Relaxed structures: Fm-3m Au(100) on Pnma CaSc2O4(001)

10 cells of Au(100) on 3 of CaSc2O4(001), with [021] along [010]; the film is strained by +2.5% and +2.4% in the plane and −4.6% along its normal. The learned potential PET-MAD placed the film on the substrate, for up to three pairs of terminations. DFT then relaxed up to 6 Å on each side of the interface, with the rest of the substrate held and the rest of the film rigid, and the same atoms of each slab alone.

The interface (Au60Ca24O96Sc48), relaxed in r2SCAN+rVV10:
228
Lattice="9.4184 0 0 0 9.4215 0 0 0 46.08" pbc="T T F"
O 2.358 0.22 6.573
O 5.497 0.22 6.573
O 8.637 0.22 6.573
O 0.786 6.764 7.154
O 3.925 6.764 7.154
O 7.064 6.764 7.154
Ca 2.356 2.308 7.329
Ca 5.496 2.308 7.329
Ca 8.635 2.308 7.329
Sc 0.788 8.822 7.485
Sc 3.927 8.822 7.485
Sc 7.067 8.822 7.485
Sc 2.356 5.635 7.631
Sc 5.495 5.635 7.631
Sc 8.635 5.635 7.631
O 0.786 4.053 7.684
O 3.926 4.053 7.684
O 7.065 4.053 7.684
O 0.786 1.339 8.679
O 3.926 1.339 8.679
O 7.065 1.339 8.679
O 2.355 8.338 9.103
O 5.494 8.338 9.103
O 8.634 8.338 9.103
O 2.356 5.462 9.623
O 5.495 5.462 9.623
O 8.634 5.462 9.623
Sc 2.356 0.749 10.026
Sc 5.495 0.749 10.026
Sc 8.635 0.749 10.026
Sc 0.787 4.044 10.034
Sc 3.926 4.044 10.034
Sc 7.066 4.044 10.034
Ca 0.785 7.195 10.418
Ca 3.925 7.195 10.418
Ca 7.064 7.195 10.418
O 2.355 2.816 10.712
O 5.494 2.816 10.712
O 8.634 2.816 10.712
O 0.786 0.238 11.237
O 3.926 0.238 11.237
O 7.065 0.238 11.237
O 0.785 4.907 11.925
O 3.924 4.907 11.925
O 7.064 4.907 11.925
O 2.355 7.46 12.408
O 5.494 7.46 12.408
O 8.633 7.46 12.408
Ca 0.785 2.409 12.624
Ca 3.924 2.409 12.624
Ca 7.064 2.409 12.624
Sc 2.355 5.465 13.135
Sc 5.494 5.465 13.135
Sc 8.633 5.465 13.135
Sc 0.785 8.754 13.079
Sc 3.924 8.754 13.079
Sc 7.064 8.754 13.079
O 2.355 0.754 13.479
O 5.494 0.754 13.479
O 8.633 0.754 13.479
O 2.355 3.539 14.063
O 5.494 3.539 14.063
O 8.633 3.539 14.063
O 0.785 5.883 14.585
O 3.924 5.883 14.585
O 7.064 5.883 14.585
O 0.785 8.667 15.168
O 3.924 8.667 15.168
O 7.064 8.667 15.168
Sc 0.785 3.957 15.512
Sc 3.924 3.957 15.512
Sc 7.064 3.957 15.512
Sc 2.355 0.668 15.569
Sc 5.494 0.668 15.569
Sc 8.633 0.668 15.569
Ca 2.355 7.013 16.023
Ca 5.494 7.013 16.023
Ca 8.633 7.013 16.023
O 0.785 1.962 16.24
O 3.924 1.962 16.24
O 7.064 1.962 16.24
O 2.355 4.515 16.722
O 5.494 4.515 16.722
O 8.633 4.515 16.722
O 2.355 9.226 17.477
O 5.494 9.226 17.477
O 8.633 9.226 17.477
O 0.785 6.673 17.96
O 3.924 6.673 17.96
O 7.064 6.673 17.96
Ca 2.355 2.302 18.176
Ca 5.494 2.302 18.176
Ca 8.633 2.302 18.176
Sc 2.355 5.378 18.63
Sc 5.494 5.378 18.63
Sc 8.633 5.378 18.63
Sc 0.785 8.667 18.687
Sc 3.924 8.667 18.687
Sc 7.064 8.667 18.687
O 0.785 3.956 19.031
O 3.924 3.956 19.031
O 7.064 3.956 19.031
O 0.785 1.172 19.614
O 3.924 1.172 19.614
O 7.064 1.172 19.614
O 2.355 8.25 20.137
O 5.494 8.25 20.137
O 8.633 8.25 20.137
O 2.355 5.465 20.72
O 5.494 5.465 20.72
O 8.633 5.465 20.72
Sc 2.355 0.754 21.064
Sc 5.494 0.754 21.064
Sc 8.633 0.754 21.064
Sc 0.785 4.043 21.121
Sc 3.924 4.043 21.121
Sc 7.064 4.043 21.121
Ca 0.785 7.119 21.575
Ca 3.924 7.119 21.575
Ca 7.064 7.119 21.575
O 2.355 2.749 21.791
O 5.494 2.749 21.791
O 8.633 2.749 21.791
O 0.785 0.196 22.274
O 3.924 0.196 22.274
O 7.064 0.196 22.274
O 0.784 4.956 22.975
O 3.918 4.952 22.979
O 7.062 4.956 22.974
O 2.355 7.499 23.511
O 5.49 7.498 23.509
O 8.632 7.497 23.507
Ca 0.78 2.422 23.74
Ca 7.059 2.418 23.741
Ca 3.918 2.429 23.763
Sc 2.349 5.473 24.175
Sc 5.49 5.468 24.169
Sc 8.631 5.469 24.172
Sc 0.784 8.75 24.18
Sc 7.062 8.747 24.179
Sc 3.922 8.757 24.177
O 2.347 0.744 24.589
O 5.492 0.743 24.574
O 8.634 0.742 24.581
O 2.338 3.612 25.097
O 5.488 3.608 25.084
O 8.632 3.601 25.076
O 0.789 5.95 25.588
O 3.927 5.94 25.603
O 7.057 5.941 25.586
O 0.786 8.686 26.367
O 3.93 8.687 26.368
O 7.065 8.685 26.363
Sc 2.341 0.786 26.622
Sc 5.476 0.791 26.6
Sc 8.616 0.77 26.603
Sc 0.782 3.996 26.583
Sc 3.904 4.015 26.607
Sc 7.046 3.987 26.568
O 3.907 1.996 26.917
O 7.057 1.98 26.943
O 0.764 1.983 26.999
Ca 2.377 6.987 26.969
Ca 5.521 6.968 26.966
Ca 8.65 6.958 26.982
O 8.621 4.76 27.611
O 2.325 4.748 27.698
O 5.486 4.713 27.686
Au 6.401 0.807 29.62
Au 5.412 3.571 29.61
Au 0.702 8.431 29.566
Au 3.53 9.339 29.559
Au 9.241 1.716 29.664
Au 2.627 2.628 29.677
Au 8.256 4.603 29.726
Au 1.762 5.744 29.692
Au 7.299 7.56 29.704
Au 4.536 6.722 29.803
Au 1.722 0.87 31.642
Au 4.576 1.852 31.592
Au 7.366 2.764 31.59
Au 0.796 3.708 31.571
Au 3.601 4.638 31.581
Au 6.409 5.563 31.605
Au 9.231 6.528 31.586
Au 2.578 7.514 31.669
Au 5.463 8.508 31.72
Au 8.316 9.386 31.671
Au 6.418 0.934 33.617
Au 9.247 1.871 33.597
Au 2.653 2.795 33.585
Au 5.476 3.735 33.599
Au 8.32 4.66 33.579
Au 1.715 5.578 33.587
Au 4.54 6.533 33.574
Au 7.377 7.473 33.583
Au 0.757 8.433 33.615
Au 3.577 9.399 33.602
Au 1.712 0.903 35.557
Au 4.537 1.845 35.557
Au 7.363 2.787 35.557
Au 0.77 3.729 35.557
Au 3.595 4.671 35.557
Au 6.421 5.614 35.557
Au 9.246 6.556 35.557
Au 2.654 7.498 35.557
Au 5.479 8.44 35.557
Au 8.305 9.382 35.557
Au 6.421 0.901 37.54
Au 9.246 1.843 37.54
Au 2.654 2.785 37.54
Au 5.479 3.727 37.54
Au 8.305 4.669 37.54
Au 1.712 5.611 37.54
Au 4.537 6.553 37.54
Au 7.363 7.496 37.54
Au 0.77 8.438 37.54
Au 3.595 9.38 37.54
Au 1.713 0.902 39.482
Au 4.539 1.844 39.482
Au 7.364 2.787 39.482
Au 0.772 3.729 39.482
Au 3.597 4.671 39.482
Au 6.423 5.613 39.482
Au 9.248 6.555 39.482
Au 2.655 7.497 39.482
Au 5.481 8.44 39.482
Au 8.306 9.382 39.482

The strained slab of Fm-3m Au(100) alone (Au60), relaxed in r2SCAN+rVV10:
60
Lattice="9.4184 0 0 0 9.4215 0 0 0 23.04" pbc="T T F"
Au 6.406 0.915 6.608
Au 9.234 1.859 6.608
Au 2.635 2.803 6.609
Au 5.464 3.743 6.607
Au 8.291 4.686 6.61
Au 1.697 5.627 6.609
Au 4.529 6.567 6.608
Au 7.351 7.508 6.61
Au 0.758 8.45 6.61
Au 3.582 9.392 6.609
Au 1.696 0.912 8.55
Au 4.519 1.857 8.549
Au 7.345 2.798 8.549
Au 8.289 9.394 8.55
Au 0.752 3.741 8.552
Au 3.578 4.683 8.551
Au 6.405 5.624 8.553
Au 9.232 6.569 8.553
Au 2.641 7.507 8.552
Au 5.465 8.451 8.552
Au 6.403 0.914 10.534
Au 9.227 1.857 10.533
Au 2.634 2.798 10.534
Au 5.461 3.74 10.532
Au 8.286 4.682 10.534
Au 1.695 5.625 10.535
Au 4.52 6.566 10.534
Au 7.346 7.509 10.534
Au 0.753 8.453 10.534
Au 3.578 9.396 10.533
Au 1.694 0.913 12.508
Au 4.52 1.856 12.508
Au 7.345 2.798 12.508
Au 0.752 3.74 12.508
Au 3.578 4.682 12.508
Au 6.403 5.624 12.508
Au 9.229 6.566 12.508
Au 2.636 7.509 12.508
Au 5.462 8.451 12.508
Au 8.287 9.393 12.508
Au 6.403 0.911 14.49
Au 9.229 1.853 14.49
Au 2.636 2.796 14.49
Au 5.462 3.738 14.49
Au 8.287 4.68 14.49
Au 1.694 5.622 14.49
Au 4.52 6.564 14.49
Au 7.345 7.506 14.49
Au 0.752 8.448 14.49
Au 3.578 9.391 14.49
Au 1.696 0.913 16.433
Au 4.521 1.855 16.433
Au 7.347 2.797 16.433
Au 0.754 3.739 16.433
Au 3.58 4.681 16.433
Au 6.405 5.624 16.433
Au 9.231 6.566 16.433
Au 2.638 7.508 16.433
Au 5.463 8.45 16.433
Au 8.289 9.392 16.433
